Relaxed structures: amorphous SiO2/HfO2 with an oxide layer of 50% Ac and 50% Tm

Each slab has the added oxide between SiO2 below and HfO2 above. Learned potentials melted, quenched and relaxed it. DFT then relaxed only its middle, for up to 12 steps.

A slab (Ac4Hf24O108Si24Tm4), relaxed in r2SCAN:
164
Lattice="10.5 0 0 0 10.5 0 0 0 29" pbc="T T F"
O 3.771 7.743 5.02
O 9.585 5.311 5.123
O 9.465 2.635 5.246
O 9.933 0.17 5.298
O 1.26 6.575 5.297
O 5.697 9.625 5.3
O 1.648 9.165 5.398
O 7.476 1.032 5.661
Si 2.315 7.725 5.716
O 9.752 8.157 5.676
O 6.062 6.858 5.791
Si 5.131 8.196 5.807
Si 10.224 6.617 5.861
Si 9.016 1.282 6.014
O 4.958 1.707 5.997
Si 0.182 9.459 6.014
Si 6.038 0.501 6.123
Si 9.757 3.975 6.051
O 5.662 4.224 6.365
O 0.708 3.971 6.769
Si 4.71 3.021 6.935
O 3.136 3.356 6.963
Si 5.891 5.716 6.965
O 8.655 4.036 7.24
O 2.402 7.455 7.326
O 9.818 6.382 7.433
O 4.741 8.423 7.378
O 9.345 1.273 7.635
O 0.458 9.829 7.59
O 6.136 0.165 7.683
Si 1.774 3.389 7.834
O 4.539 5.926 7.857
O 7.151 5.95 7.954
Si 8.667 5.42 8.074
Si 3.788 7.325 8.133
O 1.317 1.88 8.265
Si 0.189 0.711 8.423
O 5.104 2.772 8.479
O 1.81 4.385 9.098
Si 5.987 10.246 9.209
O 9.011 5.234 9.645
O 6.773 8.882 9.555
O 3.683 7.6 9.712
O 4.47 10.105 9.833
Si 5.935 2.624 9.869
O 10.4 0.516 9.995
O 6.547 1.102 9.975
O 6.94 3.837 10.125
O 1.887 9.419 10.134
Si 3.422 9.007 10.486
Si 1.88 4.567 10.695
Si 7.87 5.021 10.805
O 7.033 6.447 10.843
Si 7.18 8.069 10.932
Si 0.956 10.382 11.027
O 3.445 4.656 11.111
O 4.972 2.587 11.201
O 1.218 5.896 11.291
O 8.688 8.538 11.252
O 1.19 3.297 11.436
O 1.999 0.882 11.785
O 6.228 8.576 12.12
O 3.562 9.001 12.074
Si 4.286 3.751 12.161
O 8.411 4.611 12.25
O 0.215 9.691 12.314
O 8.299 0.433 12.435
Si 9.021 9.494 12.525
Ac 5.475 0.388 12.622
Si 1.746 2.308 12.593
Si 0.962 6.315 12.846
O 3.247 2.818 13.043
O 5.247 4.619 13.028
O 9.991 6.903 12.953
O 2.191 7.204 13.443
Ac 5.007 6.938 13.595
Tm 2.086 9.39 13.792
O 0.867 2.013 13.865
Hf 8.969 5.485 14.044
O 8.767 8.997 14.024
O 0.894 5.171 14.053
O 3.836 10.358 14.421
O 7.285 6.442 14.469
O 6.368 1.015 14.642
Ac 8.711 1.525 14.637
O 8.917 3.972 15.385
O 1.787 8.396 15.638
O 3.748 6.246 15.676
Hf 1.76 6.3 15.667
Hf 7.955 8.117 15.674
O 5.897 8.339 15.692
O 9.516 6.629 15.839
O 0.111 0.499 15.906
Tm 5.189 0.092 16.099
Ac 1.991 2.149 16.202
O 8.162 9.926 16.455
O 1.764 4.579 16.773
O 4.717 2.236 16.916
O 3.144 0.167 17.059
Tm 8.737 5.133 17.224
Tm 5.34 6.515 17.194
Hf 2.266 9.021 17.465
Hf 9.617 0.226 17.607
O 6.668 4.627 17.557
O 7.502 7.245 17.715
O 1.446 6.936 17.822
O 7.901 1.606 17.882
O 4.088 8.103 17.966
O 0.367 1.805 18.108
O 0.33 9.216 18.169
Hf 5.391 3.323 18.31
O 4.175 4.956 18.389
Hf 2.221 5.142 18.683
O 10.166 4.665 18.777
O 8.553 9.752 19.288
Hf 7.395 0.945 19.609
Hf 0.129 3.002 19.634
O 2.061 3.394 19.578
Hf 7.539 8.081 19.578
O 5.993 9.784 19.555
Hf 0.65 7.893 19.676
O 2.364 9.164 19.657
Hf 4.352 8.709 19.846
O 5.772 2.087 19.908
O 5.701 7.179 20.1
O 9.269 7.159 20.132
O 2.087 6.566 20.223
O 9.175 1.697 20.274
O 0.461 2.978 21.828
O 3.966 2.977 21.822
O 7.465 2.978 21.825
O 0.466 8.229 21.838
O 3.968 8.229 21.838
O 7.469 8.232 21.839
O 3.966 0.45 22.025
O 0.465 0.451 22.025
O 7.465 0.451 22.032
O 0.467 5.703 22.026
O 3.967 5.703 22.021
O 7.466 5.705 22.027
Hf 2.216 1.567 22.308
Hf 5.715 1.566 22.31
Hf 9.215 1.568 22.314
Hf 2.217 6.82 22.319
Hf 5.716 6.821 22.318
Hf 9.217 6.821 22.32
Hf 0.465 4.231 23.412
Hf 3.966 4.23 23.407
Hf 7.464 4.23 23.41
Hf 0.465 9.485 23.421
Hf 3.965 9.484 23.422
Hf 7.466 9.482 23.425
O 2.215 0.134 23.843
O 5.712 0.131 23.846
O 9.216 0.133 23.846
O 2.217 2.938 23.777
O 5.714 2.936 23.779
O 9.212 2.938 23.785
O 2.217 5.379 23.84
O 5.713 5.377 23.839
O 9.215 5.378 23.84
O 2.216 8.191 23.792
O 5.717 8.188 23.794
O 9.218 8.19 23.795

A slab (Ac4Hf24O108Si24Tm4), relaxed in r2SCAN:
164
Lattice="10.5 0 0 0 10.5 0 0 0 29" pbc="T T F"
O 0.125 0.099 5.041
O 0.422 7.996 5.098
O 2.744 9.601 5.248
O 8.546 9.056 5.344
O 8.246 1.367 5.465
Si 1.164 9.407 5.506
O 7.656 3.997 5.649
O 8.871 6.288 5.608
Si 9.131 0.048 5.747
Si 9.46 7.758 5.828
O 4.395 0.877 6.197
O 6.388 6.367 6.185
O 4.925 8.612 6.263
Si 7.702 5.45 6.384
Si 3.871 9.848 6.433
Si 7.792 2.586 6.455
O 3.899 6.18 6.905
Si 5.206 7.167 6.946
O 3.931 3.467 7.009
O 6.352 2.299 7.109
O 1.158 9.436 7.118
Si 4.771 2.083 7.241
O 9.299 10.493 7.377
O 9.624 7.905 7.464
O 8.867 2.793 7.666
Si 3.706 4.853 7.841
Si 10.282 9.322 7.924
O 7.91 5.144 7.989
O 3.472 9.816 8.02
O 2.251 5.004 8.539
O 5.641 7.363 8.51
O 4.45 1.598 8.754
Si 8.786 3.986 8.777
O 4.924 4.902 8.908
Si 3.446 0.43 9.248
O 10.254 4.375 9.219
O 1.882 0.921 9.331
Si 1.088 5.183 9.638
Si 5.488 6.243 9.644
O 0.698 6.743 9.615
O 0.259 9.339 9.557
O 7.819 3.486 10.023
O 9.691 1.118 10.086
Si 0.647 0.564 10.319
O 6.957 6.006 10.299
Si 0.161 7.91 10.586
O 3.945 0.103 10.742
O 4.51 6.495 10.917
Si 7.145 4.567 11.045
O 1.569 4.604 11.065
O 9.2 7.834 11.109
O 6.491 0.109 11.525
O 5.638 4.171 11.516
Tm 8.224 1.28 11.615
O 1.328 8.052 11.705
O 1.138 0.661 11.816
Si 4.979 0.202 12.025
O 8.121 4.894 12.244
Si 4.813 5.453 12.167
O 9.461 2.941 12.358
Si 1.91 4.591 12.651
O 3.462 4.976 12.859
O 4.581 9.4 12.903
O 4.867 1.553 13.016
Ac 7.834 7.311 13.04
O 9.294 0.227 13.153
Si 1.278 7.495 13.235
O 1.134 5.851 13.33
O 5.672 6.126 13.312
Hf 0.26 1.737 13.366
O 1.702 3.205 13.409
O 7.187 2.815 13.497
Si 8.616 3.829 13.592
O 10.406 7.943 13.918
O 2.644 7.93 13.988
Si 5.736 2.383 14.155
Si 3.923 8.927 14.317
O 8.61 5.248 14.49
O 9.54 2.957 14.712
O 4.99 3.664 14.87
Hf 9.709 9.708 14.998
O 0.651 0.846 15.122
O 5.033 8.003 15.057
O 8.208 8.258 15.235
O 3.648 10.173 15.26
Tm 4.667 5.898 15.367
O 5.894 1.498 15.524
O 8.463 0.359 15.882
Ac 2.903 1.862 15.957
Ac 9.84 6.392 16.213
O 0.28 8.698 16.457
Ac 6.355 9.642 16.485
Tm 9.635 2.023 16.642
O 6.215 5.421 16.727
O 3.092 6.002 16.861
Tm 6.223 3.279 16.973
O 1.001 3.163 17.23
O 8.383 3.55 17.541
O 2.326 0.331 17.812
O 4.162 3.046 17.814
O 10.242 0.428 18.018
O 5.075 7.651 18.029
O 8.362 7.147 18.121
O 7.475 0.771 18.219
Hf 0.952 9.344 18.221
Hf 6.389 6.265 18.533
Hf 3.169 6.718 18.622
O 1.043 7.252 18.647
O 4.897 10.307 18.576
O 6.338 4.022 19.026
Hf 1.025 3.598 19.114
O 10.107 5.087 19.316
Hf 3.286 0.522 19.521
Hf 9.117 0.463 19.62
Hf 8.375 3.832 19.555
O 2.448 5.011 19.639
O 4.734 5.787 19.639
O 9.978 2.422 19.66
Hf 4.329 3.76 19.69
Hf 9.56 7.086 19.718
O 10.039 9.077 19.718
Hf 6.262 0.505 19.764
O 2.377 9.308 19.992
O 2.33 2.301 20.078
O 4.891 1.89 20.22
O 7.777 5.793 20.178
O 7.496 9.469 20.21
O 7.62 2.027 20.268
O 3.651 0.402 21.793
O 8.903 0.404 21.805
O 3.651 3.909 21.798
O 8.902 3.906 21.806
O 3.65 7.402 21.795
O 8.903 7.4 21.805
O 1.124 0.402 21.991
O 6.375 0.403 21.995
O 1.121 3.906 21.986
O 6.376 3.904 21.995
O 1.121 7.4 21.991
O 6.375 7.404 21.998
Hf 2.24 2.155 22.273
Hf 7.493 2.153 22.286
Hf 2.241 5.653 22.278
Hf 7.493 5.655 22.289
Hf 2.239 9.151 22.275
Hf 7.491 9.154 22.287
Hf 4.901 0.402 23.38
Hf 10.158 0.402 23.386
Hf 4.905 3.904 23.383
Hf 10.159 3.903 23.387
Hf 4.9 7.403 23.384
Hf 10.156 7.401 23.39
O 3.608 2.154 23.747
O 3.608 9.155 23.748
O 0.805 2.156 23.802
O 6.049 2.153 23.807
O 8.863 2.153 23.76
O 0.805 5.649 23.809
O 3.607 5.662 23.756
O 6.049 5.652 23.811
O 8.86 5.659 23.766
O 0.806 9.15 23.808
O 6.05 9.154 23.811
O 8.864 9.155 23.759

A slab (Ac4Hf24O108Si24Tm4), relaxed in r2SCAN:
164
Lattice="10.5 0 0 0 10.5 0 0 0 29" pbc="T T F"
O 7.008 1.477 5.177
O 7.602 4.289 5.21
O 7.91 9.407 5.263
O 3.692 1.853 5.378
O 8.846 6.849 5.436
O 3.615 4.779 5.478
O 2.352 7.379 5.553
O 5.194 10.15 5.581
O 0.074 8.82 5.786
Si 6.789 10.482 5.822
Si 7.038 2.917 5.947
O 2.514 9.981 5.879
Si 9.007 8.393 5.988
Si 3.836 0.393 6.131
Si 3.943 3.288 6.132
Si 7.943 5.652 6.083
Si 2.973 6.073 6.3
Si 1.629 8.667 6.274
O 6.534 6.389 6.395
O 5.534 3.272 6.488
O 8.116 2.613 7.113
O 1.665 5.462 7.051
O 4.109 6.675 7.306
O 2.869 3.189 7.362
O 8.678 5.124 7.447
O 6.96 10.434 7.442
O 8.649 8.45 7.587
O 3.984 0.674 7.737
O 0.127 3.354 7.665
Si 5.672 6.67 7.726
Si 1.584 4.051 7.83
O 1.655 8.47 7.9
Si 9.042 3.619 7.961
O 6.181 8.06 8.422
Si 7.398 9.168 8.363
O 5.913 5.393 8.694
Si 3.533 0.563 9.344
O 1.859 4.334 9.396
Si 1.414 8.758 9.454
O 8.84 3.546 9.562
O 2.601 1.838 9.742
O 10.491 9.508 9.746
O 2.653 9.784 9.694
O 4.474 3.617 9.853
O 7.869 9.57 9.852
Si 2.918 3.368 10.126
Si 5.465 4.877 10.151
O 1.501 7.495 10.392
O 4.657 0.523 10.584
Si 9.232 9.219 10.715
O 4.79 6.056 10.93
Si 8.261 3.804 11.044
O 6.72 4.228 10.96
O 9.144 7.627 11.152
O 2.603 3.709 11.683
O 9.041 5.07 11.844
O 8.56 2.583 12.038
Ac 3.09 7.104 12.035
O 9.261 10.069 12.067
Si 4.341 0.247 12.195
Si 8.906 6.628 12.369
O 3.251 9.588 12.482
Si 2.461 2.703 12.928
O 3.632 1.59 12.955
O 1.036 1.948 12.997
O 5.721 0.154 13.086
Tm 7.828 0.749 13.055
O 7.479 6.948 13.076
O 10.075 6.63 13.553
O 4.771 6.539 13.73
Ac 10.085 3.675 13.941
Si 6.309 6.415 14.111
O 2.402 3.794 14.153
Ac 1.217 10.283 14.303
O 6.856 4.883 14.397
O 2.059 6.902 14.453
O 7.858 2.531 14.572
O 8.793 10.457 14.793
Si 0.531 6.852 14.933
O 5.174 2.729 14.954
Si 6.62 3.455 15.129
O 3.412 9.323 15.332
O 6.32 7.363 15.43
Tm 4.657 0.466 15.473
O 0.135 1.826 15.649
O 0.154 8.287 15.627
Tm 3.904 7.295 15.742
Hf 3.504 3.648 15.825
O 0.183 5.518 15.807
O 2.834 1.687 15.943
O 4.666 5.196 16.125
Ac 8.034 8.674 16.296
O 6.636 0.541 16.413
Tm 8.595 1.462 16.376
O 6.907 3.473 16.725
Hf 1.285 1.861 17.304
O 2.032 3.857 17.282
O 1.99 7.045 17.55
O 9.718 10.295 17.589
O 1.813 10.414 17.598
O 4.514 0.424 17.722
O 4.467 3.352 17.835
O 10.02 3.417 17.778
O 4.676 7.01 17.837
Hf 0.569 5.318 17.928
O 9.897 7.115 17.896
Hf 5.757 5.191 17.951
Hf 0.805 8.708 17.987
O 7.396 6.248 18.145
Hf 5.885 1.89 18.164
O 7.828 1.493 18.585
O 7.653 8.902 18.91
O 2.231 1.882 19.218
O 6.819 3.742 19.151
Hf 3.405 7.127 19.319
Hf 3.389 10.476 19.297
Hf 8.742 3.354 19.387
Hf 3.19 3.626 19.428
O 2.004 5.266 19.443
Hf 8.575 7.149 19.395
Hf 8.853 10.442 19.416
O 2.141 8.769 19.472
O 9.719 5.232 19.718
O 4.63 5.265 19.773
O 10.067 8.777 19.843
O 4.803 1.69 19.896
O 9.904 1.713 19.939
O 4.569 8.816 19.897
O 3.499 0.011 21.509
O 3.499 3.505 21.503
O 8.748 3.495 21.503
O 3.498 7.013 21.506
O 8.748 6.997 21.507
O 8.748 10.494 21.509
O 0.778 0.004 21.705
O 6.028 0.002 21.702
O 0.778 3.502 21.705
O 6.028 3.502 21.699
O 0.776 7.007 21.706
O 6.028 7.005 21.701
Hf 4.912 1.753 21.988
Hf 10.164 1.751 21.99
Hf 4.916 5.254 21.984
Hf 10.166 5.251 21.99
Hf 4.911 8.754 21.991
Hf 10.162 8.754 21.993
Hf 2.248 0.007 23.096
Hf 2.253 3.504 23.091
Hf 7.501 3.497 23.089
Hf 2.25 7.007 23.093
Hf 7.499 6.997 23.092
Hf 7.497 10.497 23.093
O 8.793 1.746 23.462
O 1.103 1.756 23.521
O 3.546 1.76 23.465
O 6.352 1.75 23.516
O 8.798 5.241 23.462
O 1.108 5.256 23.516
O 3.549 5.257 23.457
O 6.355 5.251 23.513
O 8.793 8.742 23.467
O 1.101 8.759 23.522
O 3.544 8.758 23.466
O 6.351 8.75 23.519

A slab (Ac4Hf24O108Si24Tm4), relaxed in r2SCAN:
164
Lattice="10.5 0 0 0 10.5 0 0 0 30" pbc="T T F"
O 0.666 5.363 5.377
O 9.705 2.914 5.459
O 2.442 7.147 5.747
O 4.953 0.424 5.818
O 10.183 0.298 5.886
O 7.594 1.298 5.897
O 0.193 8.203 5.983
O 2.316 9.972 5.984
Si 9.18 1.547 6.236
Si 10.303 4.247 6.193
O 4.221 5.457 6.225
Si 0.956 6.766 6.2
O 5.508 2.968 6.353
O 4.506 8.368 6.445
Si 0.749 9.684 6.449
Si 6.073 1.426 6.5
O 6.653 5.391 6.49
Si 3.874 9.891 6.52
O 9.153 5.271 6.651
Si 3.725 6.947 6.683
Si 5.353 4.503 6.87
O 0.578 3.699 7.514
Si 7.882 5.614 7.496
O 9.308 1.839 7.834
O 0.909 6.389 7.8
O 6.154 0.969 8.065
O 7.91 7.113 8.146
O 0.769 9.697 8.082
O 3.804 10.355 8.084
O 3.369 6.848 8.279
O 5.13 4.514 8.491
Si 10.492 2.656 8.609
O 7.689 4.542 8.717
Si 4.909 0.551 9.034
O 1.204 1.643 8.987
Si 2.011 6.292 8.985
Si 1.071 0.069 9.439
Si 6.318 4.742 9.656
O 4.514 1.88 9.824
Si 7.956 7.085 9.787
O 10.072 3.396 9.979
O 9.326 6.226 10.046
O 6.598 6.268 10.218
O 5.074 9.892 10.159
O 2.399 10.191 10.242
O 1.504 6.129 10.425
O 10.312 10.17 10.371
O 8.169 8.517 10.494
O 5.757 3.865 10.878
Si 3.699 9.57 11.004
Si 5.207 2.346 11.233
Si 10.473 6.338 11.155
O 3.493 8.026 11.285
Si 9.448 9.174 11.328
Si 9.693 3.567 11.613
O 10.386 7.84 11.711
O 6.352 1.485 11.943
O 8.184 3.913 11.873
O 10.471 5.07 12.128
O 3.98 2.515 12.284
O 10.375 2.459 12.511
O 3.826 10.309 12.473
O 8.972 10.052 12.56
Si 3.621 1.273 13.339
Tm 3.181 8.062 13.386
Tm 7.01 0.075 13.64
O 1.263 9.187 13.587
Tm 0.073 0.761 13.754
Ac 6.633 3.749 13.777
O 2.151 1.374 13.886
O 7.092 6.097 14.108
O 2.672 6.155 14.126
O 5.107 8.066 14.302
O 4.894 1.276 14.366
O 7.636 8.697 14.545
O 8.401 1.172 14.67
Si 6.586 7.476 14.703
Ac 10.389 5.215 14.948
Si 1.208 8.9 15.184
O 8.533 3.83 15.292
O 4.639 4.658 15.272
Si 3.281 5.489 15.466
O 0.383 7.565 15.546
O 2.793 8.864 15.594
O 0.376 10.17 15.789
O 1.994 4.784 16.235
O 6.344 2.762 16.278
O 5.59 10.142 16.322
O 6.331 7.338 16.356
Hf 8.412 2.149 16.511
Hf 4.801 1.429 16.603
Hf 4.558 8.476 16.57
O 3.618 6.554 16.746
O 10.374 2.104 16.813
Ac 8.945 8.6 16.833
O 2.874 1.156 16.936
O 9.098 5.907 17.046
Ac 6.264 4.992 17.289
O 7.991 0.392 17.471
Hf 1.1 0.747 17.578
Hf 2.392 5.458 18.223
O 8.206 3.473 18.403
O 4.095 4.428 18.419
O 0.599 9.364 18.378
O 5.354 1.354 18.483
O 4.649 8.906 18.504
Hf 9.641 5.102 18.729
O 7.546 8.524 18.73
O 0.964 4.069 18.76
Hf 6.601 10.392 18.905
O 0.622 6.606 18.964
O 1.178 1.272 19.492
O 3.153 6.602 19.74
O 8.394 5.936 19.922
Hf 0.817 8.317 20.043
O 7.669 0.945 20.156
O 5.776 6.645 20.285
Hf 4.339 8.157 20.338
Hf 7.816 2.817 20.378
Hf 1.04 2.897 20.444
Tm 4.468 4.889 20.457
Hf 7.624 7.638 20.48
O 9.659 3.631 20.796
O 9.545 8.677 20.834
O 6.097 9.203 20.848
O 6.211 3.805 20.878
O 2.557 9.039 20.858
O 2.624 3.92 20.959
O 0.856 2.557 22.57
O 4.359 2.554 22.565
O 7.858 2.558 22.565
O 0.865 7.808 22.552
O 4.359 7.806 22.563
O 7.858 7.808 22.556
O 0.863 10.337 22.749
O 0.864 5.082 22.754
O 4.362 5.082 22.755
O 7.862 5.085 22.753
O 4.364 10.333 22.762
O 7.861 10.336 22.756
Hf 2.613 3.967 23.049
Hf 6.112 3.968 23.044
Hf 9.611 3.97 23.049
Hf 2.611 9.219 23.041
Hf 6.112 9.22 23.046
Hf 9.612 9.223 23.035
Hf 0.861 1.302 24.15
Hf 7.862 1.307 24.149
Hf 0.865 6.559 24.138
Hf 4.363 6.553 24.145
Hf 7.863 6.558 24.141
Hf 4.363 1.305 24.151
O 2.611 2.599 24.525
O 6.11 2.599 24.52
O 9.605 2.603 24.526
O 6.115 7.848 24.518
O 2.606 7.851 24.515
O 9.613 7.853 24.506
O 2.608 0.156 24.569
O 6.115 0.157 24.577
O 9.614 0.159 24.566
O 2.614 5.408 24.57
O 6.113 5.407 24.569
O 9.614 5.413 24.568

A slab (Ac4Hf24O108Si24Tm4), relaxed in r2SCAN:
164
Lattice="10.5 0 0 0 10.5 0 0 0 30" pbc="T T F"
O 9.567 7.525 5.492
O 6.724 8.22 5.471
O 1.742 6.793 5.948
O 4.538 7.1 5.992
Si 8.147 7.855 6.26
Si 5.357 8.448 6.409
Si 0.199 6.823 6.47
O 7.968 3.675 6.641
O 10.166 5.298 6.72
Si 3.17 6.574 6.72
O 4.016 9.436 6.751
O 6.979 1.038 6.933
O 5.403 3.307 6.921
O 3.407 5.007 6.972
O 8.493 9.266 7.042
O 7.877 6.436 7.105
Si 6.842 2.643 7.268
Si 8.683 5.002 7.326
O 6.141 8.973 7.766
Si 7.304 10.127 7.754
Si 4.506 4.257 7.887
O 0.11 7.643 7.872
O 3.148 7.397 8.125
Si 3.329 9.028 8.199
O 1.824 9.548 8.449
O 5.345 5.358 8.801
O 6.963 2.756 8.878
O 3.683 3.305 8.898
O 8.854 4.557 8.899
Si 0.592 8.653 9.036
O 7.638 0.006 9.28
O 9.391 1.949 9.526
O 4.172 9.455 9.515
O 10.077 9.801 9.519
Si 8.307 3.231 9.69
Si 9.025 0.401 9.974
O 4.529 1.392 10.445
Si 3.81 2.819 10.439
Si 5.322 5.367 10.427
O 0.995 7.816 10.374
O 1.005 5.121 10.719
O 9.31 6.488 10.848
Si 4.319 10.344 10.855
O 6.771 5.813 10.995
O 4.98 3.882 11.053
O 4.254 6.391 11.104
Si 0.409 6.512 11.149
O 2.424 2.757 11.188
O 8.357 3.465 11.268
Tm 0.434 3.258 11.4
O 5.794 9.966 11.379
O 8.886 0.471 11.562
Si 7.968 6.688 11.66
O 7.735 8.271 11.716
O 3.188 10.087 11.95
Si 6.505 9.045 12.449
Si 4.433 6.73 12.679
O 0.544 6.732 12.808
O 5.562 7.827 12.936
Si 9.204 0.75 13.11
O 0.183 1.564 13.139
O 8.067 6.06 13.186
O 0.113 4.145 13.29
Ac 6.884 3.634 13.404
O 3.147 7.253 13.488
O 4.847 5.441 13.618
O 9.648 9.775 13.702
O 6.903 9.882 13.718
O 8.168 1.69 13.855
Si 0.438 5.543 13.94
Ac 2.163 9.517 13.923
O 2.293 2.627 14.356
Si 0.787 2.142 14.62
Si 8.247 6.348 14.813
O 1.687 5.541 14.994
O 9.838 6.008 15.096
O 8.157 7.931 15.127
Hf 3.597 6.008 15.208
Si 9.236 9.166 15.167
O 4.034 0.177 15.313
O 5.828 2.34 15.422
Tm 6.294 0.174 15.489
O 0.932 0.714 15.484
O 7.301 5.271 15.498
Hf 3.795 2.245 15.652
O 10.303 2.845 15.709
O 0.122 8.638 15.782
O 8.639 10.423 16.029
O 3.89 4.332 16.231
O 2.935 7.565 16.246
Tm 0.915 6.929 16.711
Hf 9.981 1.251 16.963
O 6.033 9.145 17.001
O 3.22 1.882 17.392
Ac 3.401 9.814 17.768
Ac 6.733 4.21 17.916
O 9.207 2.714 18.171
O 0.843 0.501 18.332
O 4.944 5.82 18.331
Tm 3.248 4.272 18.36
O 1.317 5.631 18.431
O 1.264 8.268 18.396
O 8.662 0.241 18.562
O 5.431 0.452 18.573
O 8.774 5.44 18.572
O 8.652 8.18 18.565
Hf 6.941 9.495 18.696
O 1.608 3.136 19.078
Hf 10.356 4.187 19.14
Hf 10.216 9.299 19.119
O 4.717 3.238 19.291
O 7.04 2.714 19.906
O 3.418 7.989 19.859
O 6.533 7.987 19.918
Hf 1.414 1.51 20.143
Hf 5.249 1.607 20.15
Hf 4.977 6.665 20.102
Hf 8.466 6.74 20.097
Hf 1.681 6.93 20.101
Hf 8.571 1.592 20.155
O 3.259 0.676 20.416
O 3.199 5.483 20.545
O 10.342 7.939 20.529
O 6.942 0.205 20.62
O 10.19 2.751 20.582
O 6.818 5.549 20.575
O 10.344 0.17 20.65
O 10.289 5.478 20.652
O 1.551 1.408 22.266
O 5.062 1.409 22.263
O 8.556 1.415 22.264
O 1.559 6.658 22.259
O 5.054 6.66 22.261
O 8.555 6.663 22.258
O 1.556 4.128 22.454
O 5.055 4.13 22.451
O 8.555 4.135 22.459
O 1.554 9.38 22.456
O 5.055 9.382 22.46
O 8.554 9.385 22.455
Hf 6.805 0.001 22.748
Hf 10.304 0 22.747
Hf 3.305 5.246 22.742
Hf 6.804 5.249 22.741
Hf 10.307 5.247 22.741
Hf 3.304 10.495 22.746
Hf 1.554 2.661 23.849
Hf 5.056 2.663 23.846
Hf 8.555 2.662 23.85
Hf 1.554 7.908 23.844
Hf 5.054 7.91 23.847
Hf 8.554 7.913 23.843
O 3.307 1.366 24.216
O 6.809 1.368 24.224
O 10.302 1.367 24.224
O 3.305 6.614 24.216
O 6.804 6.617 24.215
O 10.307 6.616 24.213
O 3.306 3.808 24.272
O 6.803 3.811 24.27
O 10.306 3.81 24.273
O 3.301 9.056 24.275
O 6.805 9.059 24.273
O 10.303 9.058 24.271

A slab (Ac4Hf24O108Si24Tm4), relaxed in r2SCAN:
164
Lattice="10.5 0 0 0 10.5 0 0 0 29" pbc="T T F"
O 8.241 4.316 5.039
O 5.349 4.508 5.172
O 0.232 5.026 5.158
O 10.277 2.437 5.561
O 2.716 5.594 5.572
O 0.695 7.567 5.629
Si 9.689 3.949 5.745
O 0.072 10.287 5.807
Si 6.854 4.629 5.854
O 8.18 1.117 6.001
Si 1.188 6.043 5.976
O 2.595 9.152 5.988
Si 3.985 4.705 6.097
O 5.634 1.477 6.221
O 3.477 3.138 6.336
Si 0.996 9.025 6.295
Si 9.772 1.103 6.359
O 6.851 6.189 6.364
O 5.046 8.304 6.8
Si 7.044 1.832 6.916
Si 4.295 1.884 7.033
O 6.988 3.467 7.005
Si 3.743 9.258 7.137
O 4.532 5.652 7.348
Si 5.669 6.847 7.303
O 3.729 0.395 7.35
O 9.613 4.097 7.372
O 0.929 5.877 7.587
O 0.747 9.041 7.906
O 9.845 1.242 8.01
O 7.288 1.22 8.412
O 4.702 2.615 8.418
Si 10.188 5.199 8.41
O 3.22 8.6 8.53
O 8.946 6.193 8.695
O 6.398 7.083 8.728
Si 8.7 0.774 9.025
Si 1.732 8.792 9.192
O 8.591 9.69 9.383
Si 7.594 6.394 9.574
O 0.236 4.495 9.748
Si 4.132 2.691 9.929
O 2.75 3.558 9.909
O 7.127 4.962 10.152
O 1.21 7.607 10.179
O 1.848 10.071 10.151
O 3.837 1.211 10.469
O 8.886 1.171 10.65
Si 1.473 4.094 10.739
O 7.879 7.356 10.843
O 5.274 3.262 10.892
Si 8.407 10.045 10.986
Si 2.901 0.159 11.239
Si 6.102 4.588 11.39
O 1.892 5.498 11.489
O 6.971 10.074 11.607
Si 1.153 6.955 11.677
O 0.876 3.1 11.839
O 5.057 5.734 11.754
O 9.461 9.174 11.856
O 10.096 6.681 12.148
Si 8.802 7.678 12.134
O 3.83 9.638 12.083
O 1.897 0.88 12.295
O 6.988 4.039 12.623
Ac 8.949 2.755 12.811
O 1.989 7.532 12.913
Tm 5.75 9 12.924
O 3.124 3.548 12.973
Si 2.05 2.298 13.198
Tm 3.545 5.716 13.201
O 7.858 7.736 13.422
O 4.738 7.404 13.948
O 6.976 1.663 13.98
O 0.663 2.387 14.129
Tm 5.022 2.624 14.053
O 3.109 1.539 14.297
Ac 2.603 9.575 14.444
O 5.165 10.143 14.662
O 8.686 10.328 14.822
O 4.865 4.707 14.875
Si 7.731 1.029 15.276
O 8.706 2.332 15.675
O 10.03 4.568 15.667
Ac 8.721 8.149 15.744
O 3.018 5.957 15.787
Hf 5.067 6.809 15.79
Hf 0.276 2.392 16.085
O 4.992 2.501 16.189
O 7.075 5.86 16.169
O 3.999 8.628 16.245
Si 5.364 9.706 16.257
O 1.01 0.532 16.425
O 0.836 8.112 16.352
O 6.399 8.415 16.398
O 6.729 0.531 16.491
Hf 3.831 4.095 16.626
Tm 1.064 5.841 16.619
O 1.93 3.479 16.666
Hf 8.372 4.59 16.857
O 9.558 6.257 17.555
O 4.796 10.418 17.697
O 4.684 6.26 17.847
Hf 0.924 9.539 17.764
O 9.443 9.689 17.808
O 7.273 3.131 17.923
O 9.989 3.026 17.97
Hf 5.685 1.822 18.058
O 4.172 3.227 18.403
O 1.939 5.403 18.61
O 2.082 0.408 18.923
O 2.393 8.33 18.88
O 7.668 5.276 19.069
O 7.393 1.027 19.299
Ac 1.926 2.857 19.349
Hf 6.133 6.5 19.272
Hf 8.673 2.732 19.437
Hf 3.225 6.587 19.432
O 7.6 7.982 19.374
Hf 3.736 9.954 19.413
Hf 9.285 6.484 19.505
Hf 8.503 9.858 19.526
O 4.719 1.13 19.95
O 4.799 8.117 19.946
O 9.895 1.192 19.997
O 10.105 8.309 19.98
O 10.023 4.653 20.054
O 4.808 5.219 20.069
O 3.461 2.996 21.613
O 8.71 2.99 21.614
O 3.46 6.491 21.613
O 8.709 6.494 21.613
O 3.459 9.99 21.612
O 8.709 9.992 21.614
O 0.74 2.991 21.81
O 5.989 2.991 21.811
O 0.738 6.487 21.81
O 5.988 6.493 21.809
O 0.736 9.99 21.81
O 5.989 9.992 21.81
Hf 4.877 1.241 22.094
Hf 10.125 1.241 22.096
Hf 4.875 4.742 22.097
Hf 10.125 4.739 22.097
Hf 4.875 8.243 22.096
Hf 10.124 8.238 22.096
Hf 2.213 2.991 23.2
Hf 7.462 2.991 23.2
Hf 2.212 6.488 23.2
Hf 7.461 6.492 23.199
Hf 2.211 9.989 23.197
Hf 7.463 9.991 23.201
O 1.067 1.241 23.623
O 3.509 1.243 23.565
O 6.317 1.241 23.625
O 8.759 1.244 23.572
O 1.066 4.739 23.626
O 3.508 4.744 23.572
O 6.315 4.743 23.624
O 8.756 4.742 23.568
O 1.068 8.239 23.62
O 3.51 8.241 23.57
O 6.318 8.244 23.623
O 8.76 8.242 23.572
